Relaxed surfaces of S (Pa-3)

Miller indices refer to the conventional cell with roughly a = 8.3 Å. A slab's termination, or an adsorbate's site, needn't be the most stable one. Unless it was free, the lattice is the bulk crystal's, which may come from another functional.

A (100) slab (S48), relaxed in r2SCAN+D4 with the first 20 atoms held:
48
Lattice="8.4141 0 0 0 8.4141 0 0 0 29.7807" pbc="T T F"
S 2.427 0.507 12.268
S 7.895 2.427 12.28
S 1.78 4.714 12.268
S 4.726 6.634 12.28
S 3.688 1.78 13.294
S 6.634 3.7 13.306
S 0.519 5.987 13.294
S 5.987 7.907 13.306
S 4.714 0.519 14.567
S 7.907 4.726 14.567
S 0.507 0.519 15.214
S 3.7 4.726 15.214
S 7.895 1.78 16.487
S 2.427 3.7 16.475
S 4.726 5.987 16.487
S 1.78 7.907 16.475
S 6.634 0.507 17.513
S 3.688 2.427 17.501
S 5.987 4.714 17.513
S 0.519 6.634 17.501
S 0.382 0.391 6.71
S 3.825 4.598 6.71
S 7.819 1.723 7.947
S 4.802 5.93 7.947
S 2.48 3.672 7.965
S 1.727 7.879 7.965
S 6.615 0.505 9.101
S 3.688 2.431 9.095
S 6.007 4.712 9.101
S 0.519 6.638 9.095
S 4.664 3.752 10.344
S 7.957 7.959 10.344
S 0.504 3.69 11.006
S 3.703 7.897 11.006
S 4.711 3.69 18.774
S 7.91 7.897 18.774
S 0.457 3.752 19.437
S 3.75 7.959 19.437
S 2.407 0.505 20.68
S 7.895 2.431 20.686
S 1.8 4.712 20.68
S 4.726 6.638 20.686
S 3.612 1.723 21.833
S 6.687 3.672 21.816
S 0.595 5.93 21.833
S 5.934 7.879 21.816
S 4.589 0.391 23.071
S 8.032 4.598 23.071

A (100) slab (S48), relaxed in r2SCAN+D4 with the first 20 atoms held:
48
Lattice="8.4141 0 0 0 8.4141 0 0 0 29.4142" pbc="T T F"
S 3.688 2.427 11.007
S 0.519 6.634 11.007
S 4.714 3.688 12.28
S 7.907 7.895 12.28
S 0.507 3.688 12.927
S 3.7 7.895 12.927
S 2.427 0.507 14.188
S 7.895 2.427 14.2
S 1.78 4.714 14.188
S 4.726 6.634 14.2
S 3.688 1.78 15.214
S 6.634 3.7 15.226
S 0.519 5.987 15.214
S 5.987 7.907 15.226
S 4.714 0.519 16.487
S 7.907 4.726 16.487
S 0.507 0.519 17.134
S 3.7 4.726 17.134
S 7.895 1.78 18.407
S 4.726 5.987 18.407
S 5.335 1.89 6.432
S 7.211 2.778 6.39
S 7.287 6.097 6.432
S 5.41 6.985 6.39
S 5.327 0.221 7.648
S 7.294 4.428 7.648
S 0.492 0.515 8.722
S 3.715 4.722 8.722
S 7.884 1.782 9.997
S 2.435 3.719 9.985
S 4.737 5.989 9.997
S 1.772 7.926 9.985
S 6.628 0.511 11.031
S 5.993 4.719 11.031
S 2.421 3.696 18.384
S 1.786 7.903 18.384
S 6.642 0.488 19.429
S 3.677 2.425 19.417
S 5.979 4.695 19.429
S 0.53 6.632 19.417
S 4.699 3.692 20.692
S 7.922 7.899 20.692
S 1.12 3.986 21.766
S 3.087 8.193 21.766
S 3.004 1.43 23.025
S 1.128 2.317 22.982
S 1.203 5.637 23.025
S 3.079 6.524 22.982

A (111) slab (S72), relaxed in r2SCAN+D4:
72
Lattice="11.8993 0 0 5.9497 10.3051 0 0 0 26.5552" pbc="T T F"
S 12.704 3.924 6.714
S 8.946 7.646 6.714
S 14.048 9.04 6.714
S 12.661 1.959 7.339
S 7.266 8.666 7.339
S 15.771 9.985 7.339
S 10.903 4.696 7.36
S 14.28 7.094 7.36
S 10.515 8.82 7.36
S 6.14 1.574 7.932
S 4.243 4.201 7.932
S 7.466 4.53 7.932
S 4.436 2.34 8.808
S 7.655 2.671 8.808
S 5.758 5.294 8.808
S 12.901 2.104 9.388
S 11.182 4.863 9.399
S 13.996 7.253 9.399
S 7.271 8.386 9.388
S 10.519 8.495 9.399
S 15.526 10.12 9.388
S 11.107 2.897 10.029
S 15.736 8.171 10.029
S 8.855 9.543 10.029
S 6.755 0.534 11.618
S 3.034 4.188 11.618
S 8.059 5.583 11.618
S 13.279 5.269 12.214
S 9.823 6.476 12.214
S 12.596 8.865 12.214
S 4.982 1.344 12.296
S 8.244 3.643 12.296
S 4.623 5.318 12.296
S 10.204 0.795 12.842
S 1.536 1.07 12.842
S 6.109 8.44 12.842
S 11.74 1.865 13.713
S 16.313 9.235 13.713
S 7.645 9.51 13.713
S 5.253 1.44 14.341
S 8.026 3.829 14.341
S 4.57 5.036 14.341
S 13.226 4.987 14.259
S 9.605 6.662 14.259
S 12.867 8.961 14.259
S 9.79 4.722 14.937
S 14.815 6.117 14.937
S 11.094 9.771 14.937
S 8.994 0.762 16.526
S 2.113 2.135 16.526
S 6.742 7.408 16.526
S 2.323 0.185 17.167
S 7.33 1.81 17.156
S 10.578 1.92 17.167
S 3.853 3.052 17.156
S 6.667 5.443 17.156
S 4.948 8.201 17.167
S 12.091 5.011 17.748
S 10.194 7.634 17.748
S 13.413 7.966 17.748
S 10.383 5.775 18.623
S 13.606 6.104 18.623
S 11.709 8.731 18.623
S 2.078 0.32 19.216
S 7.334 1.485 19.195
S 10.583 1.639 19.216
S 3.569 3.211 19.195
S 6.946 5.609 19.195
S 5.188 8.346 19.216
S 3.801 1.265 19.841
S 8.903 2.659 19.841
S 5.145 6.381 19.841

A (211) slab (S72), relaxed in r2SCAN+D4 with the first 30 atoms held:
72
Lattice="11.8993 0 0 0 14.5736 0 0 0 25.5079" pbc="T T F"
S 0.008 8.096 10.649
S 7.307 4.422 10.909
S 10.55 4.422 10.895
S 5.058 11.335 11.159
S 3.867 3.824 11.318
S 3.7 5.879 11.424
S 2.967 14.138 11.529
S 10.274 10.737 11.583
S 1.617 10.75 11.587
S 8.933 5.293 11.838
S 1.625 8.695 11.784
S 10.282 8.681 11.78
S 8.199 13.553 11.943
S 8.033 1.034 12.049
S 6.841 8.096 12.208
S 1.35 0.435 12.472
S 4.592 0.435 12.458
S 11.891 11.335 12.718
S 9.824 1.62 12.891
S 5.05 8.695 13.041
S 5.224 10.75 13.132
S 0.725 3.824 13.67
S 0.9 5.879 13.761
S 8.024 12.954 13.911
S 5.958 3.238 14.084
S 1.358 14.138 14.344
S 4.6 14.138 14.33
S 11.008 6.478 14.594
S 9.816 13.539 14.753
S 9.65 1.021 14.859
S 0.842 0.878 6.835
S 0.551 13.411 6.757
S 5.934 12.949 7.099
S 11.002 1.552 7.716
S 4.308 0.969 8.133
S 7.557 0.994 8.098
S 8.927 4.414 8.106
S 7.572 13.507 8.226
S 4.332 13.481 8.283
S 2.338 3.819 8.479
S 2.134 5.87 8.588
S 0.779 12.823 8.72
S 7.294 5.272 9.028
S 10.533 5.316 9.035
S 5.939 1.531 9.266
S 3.898 6.488 9.461
S 10.958 13.517 9.634
S 11.23 0.989 9.689
S 6.69 8.689 10.237
S 6.86 10.741 10.343
S 2.094 3.231 10.442
S 4.323 5.86 15.045
S 8.958 9.249 14.961
S 7.558 5.881 15.051
S 4.332 3.806 15.225
S 7.573 3.823 15.228
S 2.982 0.446 15.26
S 2.297 8.654 15.427
S 2.084 10.704 15.519
S 0.926 3.277 15.653
S 10.579 10.2 15.819
S 7.332 10.122 15.884
S 5.937 6.452 16.192
S 3.869 11.317 16.367
S 11.03 3.859 16.485
S 11.177 5.916 16.572
S 2.125 8.055 17.399
S 10.636 9.439 17.738
S 7.399 9.302 17.779
S 3.891 8.698 18.246
S 3.666 10.748 18.336
S 8.988 10.29 18.644

A (221) slab (S96), relaxed in r2SCAN+D4 with the first 42 atoms held:
96
Lattice="11.8993 0 0 5.9497 17.849 0 0 0 26.8152" pbc="T T F"
S 8.033 8.988 11.003
S 2.983 2.428 11.177
S 5.941 15.802 11.212
S 13.974 17.813 11.251
S 2.967 7.488 11.427
S 9.824 9.953 11.353
S 5.958 11.963 11.393
S 9.816 0.928 11.601
S 4.592 8.735 11.683
S 13.249 8.744 11.695
S 11.174 15.563 11.888
S 7.575 13.107 11.974
S 16.232 13.094 11.978
S 8.199 7.249 12.103
S 6.85 4.016 12.409
S 5.058 4.986 12.744
S 12.791 12.863 12.665
S 10.999 13.833 13
S 9.65 10.6 13.306
S 10.274 4.742 13.435
S 1.617 4.755 13.431
S 6.675 2.286 13.521
S 4.6 9.105 13.714
S 13.257 9.114 13.726
S 8.033 16.921 13.808
S 11.891 5.886 14.016
S 14.882 10.361 13.982
S 8.024 7.896 14.056
S 3.875 0.036 14.158
S 11.908 2.047 14.197
S 14.866 15.421 14.232
S 9.816 8.861 14.406
S 13.249 16.677 14.499
S 16.491 16.668 14.488
S 5.224 5.647 14.692
S 1.625 3.191 14.779
S 10.282 3.177 14.782
S 8.199 15.182 14.908
S 6.85 11.949 15.214
S 6.841 2.947 15.47
S 5.058 12.919 15.548
S 5.05 3.916 15.804
S 12.807 5.918 6.789
S 11.028 6.903 7.152
S 7.551 6.837 7.701
S 4.312 6.806 7.822
S 12.656 4.205 7.923
S 8.03 1.064 8.217
S 5.94 7.946 8.366
S 5.999 4.122 8.505
S 9.811 2.048 8.551
S 8.914 17.451 8.597
S 4.55 0.904 8.806
S 1.311 0.789 8.928
S 7.626 5.276 9.047
S 11.268 7.595 9.08
S 4.385 5.227 9.156
S 14.178 17.168 9.301
S 12.78 13.927 9.611
S 12.848 4.888 9.866
S 10.98 14.878 9.95
S 11.07 5.878 10.211
S 9.648 2.677 10.511
S 7.566 14.67 10.624
S 16.225 14.658 10.628
S 12.632 12.193 10.719
S 4.626 1.221 10.844
S 1.382 1.142 10.961
S 3.654 0.699 16.102
S 6.686 10.223 16.339
S 10.271 12.663 16.275
S 13.508 12.703 16.26
S 13.268 17.013 16.536
S 16.509 17.05 16.516
S 13.913 6.936 16.619
S 8.926 0.434 16.782
S 3.797 7.929 16.924
S 11.881 13.822 16.855
S 8.018 15.821 16.863
S 11.927 9.985 17.027
S 8.884 5.469 17.088
S 9.793 16.815 17.204
S 10.517 6.713 17.289
S 7.277 6.731 17.405
S 5.219 13.591 17.494
S 10.293 11.101 17.621
S 13.534 11.139 17.61
S 2.242 5.18 17.688
S 6.885 10.92 18.272
S 5.081 11.862 18.61
S 3.651 8.548 18.889
S 10.598 7.086 19.32
S 7.359 7.085 19.436
S 8.989 8.338 19.624
S 2.147 5.793 19.653
S 3.931 6.794 19.938

A (413) slab (S168), relaxed in r2SCAN+D4 with the first 96 atoms held:
168
Lattice="14.5736 0 0 4.8579 24.7704 0 0 0 28.7684" pbc="T T F"
S 10.75 13.663 11.448
S 5.293 4.377 11.459
S 8.681 8.429 11.552
S 8.695 13.71 11.64
S 14.138 22.99 11.61
S 10.737 8.286 11.688
S 16.193 17.572 11.676
S 12.954 2.147 11.843
S 3.824 11.427 11.813
S 14.138 12.35 11.766
S 17.812 21.617 11.75
S 5.879 11.616 11.869
S 3.837 0.769 11.965
S 5.892 0.958 12.02
S 11.335 10.238 11.991
S 10.151 0.035 12.068
S 13.553 4.099 12.146
S 11.335 15.538 12.083
S 15.009 14.165 12.224
S 12.954 19.584 12.157
S 5.879 23.446 12.194
S 1.034 3.957 12.282
S 4.422 8.008 12.375
S 18.397 23.493 12.386
S 15.009 11.046 13.109
S 5.892 20.332 13.098
S 3.824 15.098 13.202
S 4.422 4.889 13.26
S 5.879 14.955 13.338
S 18.411 20.379 13.29
S 11.335 24.241 13.327
S 8.096 3.516 13.401
S 9.28 19.019 13.416
S 8.096 8.816 13.493
S 13.539 18.096 13.464
S 15.594 18.285 13.519
S 13.553 7.438 13.615
S 6.478 16.907 13.641
S 5.293 6.704 13.718
S 15.608 7.627 13.671
S 6.478 22.207 13.734
S 3.238 1.483 13.808
S 10.737 5.344 13.844
S 8.695 10.768 13.796
S 10.75 10.626 13.932
S 10.151 20.834 13.874
S 8.681 5.391 14.036
S 14.138 14.677 14.025
S 10.75 2.231 14.748
S 10.151 17.715 14.76
S 8.695 2.277 14.94
S 14.138 11.558 14.91
S 13.539 21.766 14.852
S 1.62 6.139 14.977
S 15.594 21.624 14.988
S 14.138 0.918 15.067
S 3.238 10.185 15.051
S 3.238 15.485 15.143
S 8.681 24.765 15.114
S 5.879 0.184 15.169
S 8.695 14.107 15.265
S 10.75 14.296 15.321
S 16.193 23.576 15.291
S 11.335 4.106 15.384
S 15.009 13.373 15.368
S 3.837 17.437 15.446
S 15.009 2.733 15.524
S 12.954 8.151 15.458
S 5.879 12.013 15.495
S 5.892 17.295 15.583
S 3.824 12.06 15.686
S 9.28 21.346 15.675
S 5.892 8.9 16.398
S 5.293 24.384 16.41
S 3.824 3.665 16.502
S 5.879 3.522 16.638
S 3.837 8.946 16.59
S 11.335 12.808 16.627
S 9.28 18.227 16.56
S 9.28 7.587 16.717
S 12.954 16.854 16.701
S 13.539 6.664 16.764
S 15.594 6.853 16.819
S 12.954 22.154 16.793
S 6.478 5.475 16.941
S 18.411 20.776 16.916
S 6.478 10.775 17.034
S 10.151 20.042 17.018
S 5.892 20.965 16.971
S 8.096 14.82 17.108
S 15.594 18.682 17.145
S 13.553 24.106 17.097
S 10.151 9.402 17.174
S 15.608 23.964 17.233
S 14.138 3.244 17.325
S 13.539 18.729 17.336
S 3.23 1.58 6.678
S 8.721 5.477 7.039
S 10.78 5.639 7.066
S 5.83 3.418 7.211
S 3.771 3.453 7.354
S 5.841 0.308 8.116
S 3.779 0.338 8.232
S 8.532 20.015 8.181
S 10.572 19.752 8.324
S 11.363 4.184 8.403
S 12.893 8.29 8.432
S 14.107 23.79 8.484
S 3.842 12.135 8.666
S 5.899 12.322 8.704
S 11.255 21.667 8.678
S 6.382 2.191 8.776
S 15.555 10.104 8.784
S 10.099 0.848 8.921
S 8.17 6.267 8.862
S 13.509 10.157 9.053
S 15.588 7.007 9.71
S 15.023 22.502 9.811
S 13.547 1.744 9.907
S 13.541 7.057 9.96
S 6.49 10.87 10.041
S 1.025 1.621 10.052
S 4.401 5.678 10.128
S 8.096 14.955 10.102
S 7.957 20.35 10.133
S 8.716 4.779 10.188
S 10.773 4.94 10.234
S 1.612 3.581 10.337
S 16.195 8.887 10.322
S 13.53 18.831 10.325
S 15.582 19.043 10.368
S 3.27 12.913 10.487
S 10.744 16.777 10.541
S 8.66 22.255 10.524
S 5.281 7.49 10.569
S 10.706 22.001 10.64
S 9.258 1.344 10.74
S 8.688 16.821 10.747
S 10.174 6.268 18.033
S 15.608 15.576 18.047
S 14.181 0.133 18.226
S 13.543 10.287 18.239
S 13.552 15.618 18.243
S 6.456 19.467 18.282
S 15.603 10.155 18.36
S 8.707 13.359 18.43
S 4.432 14.145 18.38
S 3.26 4.04 18.454
S 10.76 13.566 18.458
S 0.483 1.954 18.648
S 16.197 12.115 18.606
S 3.847 5.997 18.74
S 16.193 17.446 18.689
S 5.288 15.966 18.833
S 17.803 21.487 18.759
S 5.9 5.868 18.885
S 9.279 9.879 18.986
S 5.325 12.842 19.716
S 9.346 6.766 19.853
S 18.4 20.008 20.065
S 5.88 20.21 20.114
S 12.99 10.713 20.18
S 10.212 8.588 20.295
S 13.578 12.679 20.409
S 15.631 12.556 20.545
S 4.391 16.455 20.63
S 4.474 13.352 21.523
S 5.315 15.184 21.964

A (430) slab (S168), relaxed in r2SCAN+D4 with the first 96 atoms held:
168
Lattice="8.4141 0 0 0 42.0705 0 0 0 29.3018" pbc="T T F"
S 3.688 17.879 11.848
S 0.519 38.914 11.848
S 4.714 0.57 11.927
S 4.714 5.838 11.938
S 7.907 21.605 11.927
S 7.907 26.873 11.938
S 5.987 7.462 12.002
S 5.987 12.743 12.032
S 6.634 28.497 12.002
S 6.634 33.779 12.032
S 7.895 3.545 12.081
S 4.726 24.58 12.081
S 3.688 2.345 12.172
S 2.427 14.182 12.221
S 0.519 23.38 12.172
S 1.78 35.217 12.221
S 0.507 0.052 12.315
S 0.507 5.32 12.327
S 2.427 19.463 12.251
S 3.7 21.087 12.315
S 3.7 26.355 12.327
S 1.78 40.498 12.251
S 4.726 9.046 12.405
S 7.895 30.081 12.405
S 0.519 8.623 13.531
S 3.688 29.659 13.531
S 4.714 12.35 13.609
S 4.714 17.617 13.621
S 7.907 33.385 13.609
S 7.907 38.653 13.621
S 6.634 3.488 13.715
S 5.987 19.242 13.685
S 5.987 24.523 13.715
S 6.634 40.277 13.685
S 7.895 15.325 13.764
S 4.726 36.36 13.764
S 1.78 4.926 13.904
S 1.78 10.208 13.934
S 3.688 14.125 13.855
S 2.427 25.961 13.904
S 2.427 31.243 13.934
S 0.519 35.16 13.855
S 0.507 11.832 13.998
S 0.507 17.099 14.009
S 3.7 32.867 13.998
S 3.7 38.135 14.009
S 4.726 20.826 14.088
S 7.895 41.861 14.088
S 0.519 20.403 15.214
S 3.688 41.438 15.214
S 7.907 3.094 15.292
S 7.907 8.362 15.304
S 4.714 24.13 15.292
S 4.714 29.397 15.304
S 4.726 6.069 15.447
S 6.634 9.986 15.368
S 6.634 15.268 15.398
S 7.895 27.104 15.447
S 5.987 31.021 15.368
S 5.987 36.303 15.398
S 0.519 4.869 15.538
S 3.688 25.905 15.538
S 2.427 0.952 15.617
S 1.78 16.706 15.587
S 1.78 21.987 15.617
S 2.427 37.741 15.587
S 3.7 2.576 15.681
S 3.7 7.844 15.692
S 0.507 23.612 15.681
S 0.507 28.879 15.692
S 7.895 11.57 15.771
S 4.726 32.606 15.771
S 3.688 11.148 16.897
S 0.519 32.183 16.897
S 7.907 14.874 16.975
S 7.907 20.142 16.987
S 4.714 35.909 16.975
S 4.714 41.177 16.987
S 5.987 0.731 17.051
S 5.987 6.012 17.081
S 4.726 17.849 17.13
S 6.634 21.766 17.051
S 6.634 27.047 17.081
S 7.895 38.884 17.13
S 0.519 16.649 17.22
S 3.688 37.684 17.22
S 2.427 7.45 17.27
S 2.427 12.732 17.3
S 1.78 28.486 17.27
S 1.78 33.767 17.3
S 3.7 14.356 17.364
S 3.7 19.624 17.375
S 0.507 35.391 17.364
S 0.507 40.659 17.375
S 4.726 2.315 17.453
S 7.895 23.35 17.453
S 0.487 3.592 6.73
S 7.798 10.312 7.033
S 1.743 5.173 7.166
S 0.463 6.786 7.25
S 0.423 12.073 7.321
S 0.525 15.406 8.394
S 7.907 3.291 8.508
S 6.604 4.896 8.599
S 4.626 0.954 8.717
S 6.566 10.201 8.681
S 7.838 22.081 8.721
S 1.728 11.597 8.845
S 1.798 16.964 8.859
S 0.546 18.6 8.938
S 3.646 2.748 8.965
S 7.853 6.482 9.021
S 0.46 23.849 8.98
S 3.712 6.097 10.153
S 7.866 9.768 10.23
S 7.912 15.102 10.157
S 6.647 16.736 10.248
S 0.497 27.146 10.155
S 5.943 0.917 10.306
S 4.726 12.81 10.398
S 6.606 21.999 10.371
S 7.891 33.866 10.402
S 0.492 11.53 10.499
S 1.759 23.409 10.518
S 2.391 2.381 10.564
S 2.439 7.676 10.551
S 3.7 9.307 10.633
S 1.767 28.718 10.572
S 0.509 30.351 10.633
S 3.711 14.586 10.656
S 7.915 18.301 10.695
S 0.49 35.645 10.668
S 4.697 5.584 18.634
S 3.708 22.928 18.606
S 7.918 26.643 18.646
S 4.716 10.878 18.669
S 5.974 12.511 18.73
S 7.907 31.922 18.669
S 6.598 38.848 18.738
S 5.967 17.821 18.784
S 4.699 29.699 18.803
S 6.646 33.553 18.751
S 3.684 7.363 18.9
S 2.399 19.231 18.931
S 0.519 28.419 18.904
S 1.736 40.312 18.995
S 4.704 14.083 19.147
S 2.44 24.493 19.054
S 3.705 26.127 19.145
S 3.659 31.461 19.072
S 7.919 35.132 19.149
S 4.667 17.38 20.322
S 3.646 34.747 20.281
S 7.853 38.481 20.337
S 4.753 22.629 20.364
S 6.005 24.265 20.443
S 5.935 29.632 20.457
S 3.631 19.148 20.581
S 2.359 31.028 20.621
S 0.419 40.275 20.585
S 2.397 36.333 20.703
S 3.7 37.938 20.794
S 4.732 25.823 20.908
S 4.63 29.156 21.981
S 4.67 34.444 22.052
S 5.95 36.056 22.136
S 3.591 30.917 22.269
S 4.694 37.637 22.571

A (210) slab (S72), relaxed in r2SCAN+D4 with the first 40 atoms held:
72
Lattice="8.4141 0 0 0 18.8145 0 0 0 27.619" pbc="T T F"
S 2.427 5.882 11.243
S 1.78 15.289 11.243
S 7.907 8.047 11.306
S 4.714 17.455 11.306
S 3.7 7.468 11.596
S 0.507 16.875 11.596
S 3.688 0.342 11.865
S 0.519 9.75 11.865
S 7.895 1.539 11.991
S 4.726 10.946 11.991
S 4.714 3.82 12.26
S 7.907 13.228 12.26
S 0.507 3.241 12.55
S 3.7 12.649 12.55
S 5.987 5.407 12.613
S 6.634 14.814 12.613
S 4.726 6.894 13.293
S 7.895 16.301 13.293
S 6.634 1.191 13.588
S 5.987 10.598 13.588
S 1.78 2.572 14.031
S 2.427 11.979 14.031
S 0.519 6.276 14.326
S 3.688 15.684 14.326
S 1.78 7.763 15.006
S 2.427 17.17 15.006
S 7.907 0.522 15.069
S 4.714 9.929 15.069
S 0.507 9.35 15.359
S 3.7 18.757 15.359
S 0.519 2.224 15.628
S 3.688 11.631 15.628
S 4.726 3.42 15.754
S 7.895 12.828 15.754
S 7.907 5.702 16.023
S 4.714 15.109 16.023
S 3.7 5.123 16.313
S 0.507 14.53 16.313
S 6.634 7.289 16.376
S 5.987 16.696 16.376
S 0.482 2.546 6.743
S 1.756 4.014 7.445
S 0.497 5.602 7.813
S 7.848 9.088 8.236
S 4.649 18.422 8.219
S 7.895 1.957 8.443
S 3.667 1.325 8.788
S 6.613 3.537 8.813
S 0.469 10.781 8.808
S 7.883 5.009 9.507
S 6.611 8.713 9.841
S 5.955 18.087 9.785
S 1.763 10.072 10.247
S 2.4 0.671 10.283
S 3.696 4.399 10.561
S 0.504 13.816 10.56
S 7.903 8.771 17.058
S 4.711 18.169 17.059
S 6.607 12.5 17.336
S 5.971 3.098 17.372
S 2.404 4.457 17.778
S 1.748 13.898 17.834
S 3.676 8.161 18.112
S 4.676 2.389 18.811
S 2.406 9.633 18.806
S 7.874 11.846 18.831
S 3.688 11.213 19.176
S 3.641 4.082 19.383
S 0.442 13.563 19.4
S 4.704 7.568 19.806
S 5.963 9.156 20.174
S 4.689 10.624 20.876

A (201) slab (S72), relaxed in r2SCAN+D4 with the first 30 atoms held:
72
Lattice="8.4141 0 0 0 18.8145 0 0 0 26.6549" pbc="T T F"
S 0.507 5.023 11.027
S 4.726 11.805 11.137
S 5.987 0.222 11.196
S 1.78 3.541 11.696
S 0.519 10.772 11.755
S 4.714 17.555 11.865
S 0.519 1.944 12.044
S 2.427 13.856 12.15
S 7.907 9.075 12.329
S 0.507 17.265 12.444
S 5.987 12.485 12.624
S 7.895 5.582 12.729
S 3.7 8.786 12.908
S 7.895 15.568 13.019
S 6.634 3.984 13.077
S 2.427 7.304 13.578
S 3.688 14.535 13.636
S 7.907 2.503 13.747
S 3.688 5.707 13.926
S 1.78 17.618 14.031
S 4.714 12.838 14.211
S 3.7 2.213 14.326
S 6.634 16.248 14.505
S 4.726 9.344 14.611
S 0.507 12.549 14.79
S 4.726 0.516 14.9
S 5.987 7.747 14.959
S 1.78 11.067 15.459
S 0.519 18.298 15.518
S 4.714 6.266 15.628
S 3.726 5.957 6.814
S 0.429 16.338 7.174
S 4.769 4.262 7.362
S 1.74 14.901 7.859
S 0.509 13.284 8.214
S 2.468 6.27 8.416
S 0.401 9.813 8.681
S 6.045 4.926 8.837
S 7.825 16.902 8.878
S 3.701 1.243 9.133
S 7.786 8.109 9.23
S 6.6 15.284 9.261
S 2.434 18.59 9.826
S 3.75 6.974 9.877
S 7.914 13.836 9.929
S 1.732 10.084 10.232
S 3.695 16.986 10.164
S 4.782 5.278 10.437
S 3.71 13.511 10.571
S 4.732 1.817 10.831
S 6.582 8.754 10.778
S 0.525 9.472 15.824
S 2.375 2.534 15.877
S 7.917 16.592 16.084
S 0.575 6.01 16.218
S 5.939 1.205 16.423
S 7.902 13.117 16.491
S 3.707 16.267 16.726
S 7.957 4.314 16.778
S 6.641 11.513 16.829
S 3.579 3.18 17.425
S 2.393 14.819 17.394
S 7.908 10.046 17.522
S 1.837 6.363 17.818
S 3.618 13.201 17.777
S 4.608 1.476 17.974
S 6.675 5.019 18.239
S 4.716 16.819 18.441
S 5.947 15.202 18.796
S 0.562 7.027 19.293
S 4.636 13.765 19.481
S 7.933 5.332 19.841
